Relaxed structures: Sr2Pd5P2

One point defect at a time was put into Sr2Pd5P2: Pd vacancy (12-fold site); B interstitial. The perfect cell has 36 atoms. Its lattice was held, and the atoms relaxed.

A neutral Pd vacancy (12-fold site) in Sr2Pd5P2 (P4/mmm), 36-atom cell, relaxed in r2SCAN:
{"group": "Imm2", "cell": {"a": 8.525, "b": 8.525, "c": 17.76}, "sites": [["P", "4d", 0, 0.2498, 0.4323], ["P", "4d", 0, 0.2514, 0.0633], ["P", "4d", 0, 0.2522, 0.9353], ["P", "4d", 0, 0.2555, 0.5675], ["Pd", "2a", 0, 0, 0.129], ["Pd", "2a", 0, 0, 0.627], ["Pd", "2a", 0, 0, 0.871], ["Pd", "2b", 0, 0.5, 0.1255], ["Pd", "2b", 0, 0.5, 0.3679], ["Pd", "2b", 0, 0.5, 0.6381], ["Pd", "2b", 0, 0.5, 0.8699], ["Pd", "4d", 0, 0.2583, 0.7511], ["Pd", "4d", 0, 0.2653, 0.2471], ["Pd", "8e", 0.2481, 0.2448, 0.1299], ["Pd", "8e", 0.2483, 0.2382, 0.8707], ["Sr", "4c", 0.2306, 0, 0.2595], ["Sr", "4c", 0.2399, 0, 0.4957], ["Sr", "4c", 0.2432, 0, 0.7467], ["Sr", "4c", 0.2462, 0.5, 0.5012]]}

A neutral Pd vacancy (12-fold site) in Sr2Pd5P2 (P4/mmm), 36-atom cell, relaxed in PBEsol:
{"group": "Imm2", "cell": {"a": 8.427, "b": 8.427, "c": 17.595}, "sites": [["P", "4d", 0, 0.2482, 0.4316], ["P", "4d", 0, 0.251, 0.0642], ["P", "4d", 0, 0.2518, 0.9346], ["P", "4d", 0, 0.2552, 0.5674], ["Pd", "2a", 0, 0, 0.1297], ["Pd", "2a", 0, 0, 0.6278], ["Pd", "2a", 0, 0, 0.8701], ["Pd", "2b", 0, 0.5, 0.1262], ["Pd", "2b", 0, 0.5, 0.3676], ["Pd", "2b", 0, 0.5, 0.6384], ["Pd", "2b", 0, 0.5, 0.8695], ["Pd", "4d", 0, 0.2573, 0.7511], ["Pd", "4d", 0, 0.265, 0.2472], ["Pd", "8e", 0.2485, 0.2378, 0.8701], ["Pd", "8e", 0.2486, 0.2447, 0.1305], ["Sr", "4c", 0.2302, 0, 0.2598], ["Sr", "4c", 0.2405, 0, 0.4959], ["Sr", "4c", 0.2437, 0, 0.7467], ["Sr", "4c", 0.2461, 0.5, 0.501]]}

A neutral B interstitial in Sr2Pd5P2 (P4/mmm), 36-atom cell, relaxed in r2SCAN:
{"group": "I4mm", "cell": {"a": 8.525, "c": 17.76}, "sites": [["B", "2a", 0, 0, 0.6641], ["P", "2a", 0, 0, 0.0636], ["P", "2a", 0, 0, 0.4148], ["P", "2a", 0, 0, 0.5464], ["P", "2a", 0, 0, 0.9334], ["P", "4b", 0, 0.5, 0.0634], ["P", "4b", 0, 0.5, 0.4352], ["Pd", "2a", 0, 0, 0.2482], ["Pd", "2a", 0, 0, 0.7745], ["Pd", "4b", 0, 0.5, 0.2466], ["Pd", "8d", 0, 0.2464, 0.6258], ["Pd", "8d", 0, 0.2505, 0.1272], ["Pd", "8d", 0, 0.2554, 0.8703], ["Pd", "8d", 0, 0.2561, 0.3652], ["Sr", "8c", 0.2497, 0.2497, 0.9969], ["Sr", "8c", 0.2499, 0.2499, 0.747]]}

A neutral B interstitial in Sr2Pd5P2 (P4/mmm), 36-atom cell, relaxed in PBEsol:
{"group": "I4mm", "cell": {"a": 8.427, "c": 17.595}, "sites": [["B", "2a", 0, 0, 0.6632], ["P", "2a", 0, 0, 0.0641], ["P", "2a", 0, 0, 0.415], ["P", "2a", 0, 0, 0.5455], ["P", "2a", 0, 0, 0.9334], ["P", "4b", 0, 0.5, 0.0636], ["P", "4b", 0, 0.5, 0.4349], ["Pd", "2a", 0, 0, 0.248], ["Pd", "2a", 0, 0, 0.7739], ["Pd", "4b", 0, 0.5, 0.2466], ["Pd", "8d", 0, 0.247, 0.6264], ["Pd", "8d", 0, 0.2507, 0.128], ["Pd", "8d", 0, 0.255, 0.87], ["Pd", "8d", 0, 0.2561, 0.3646], ["Sr", "8c", 0.2496, 0.2496, 0.9969], ["Sr", "8c", 0.2497, 0.2497, 0.7471]]}
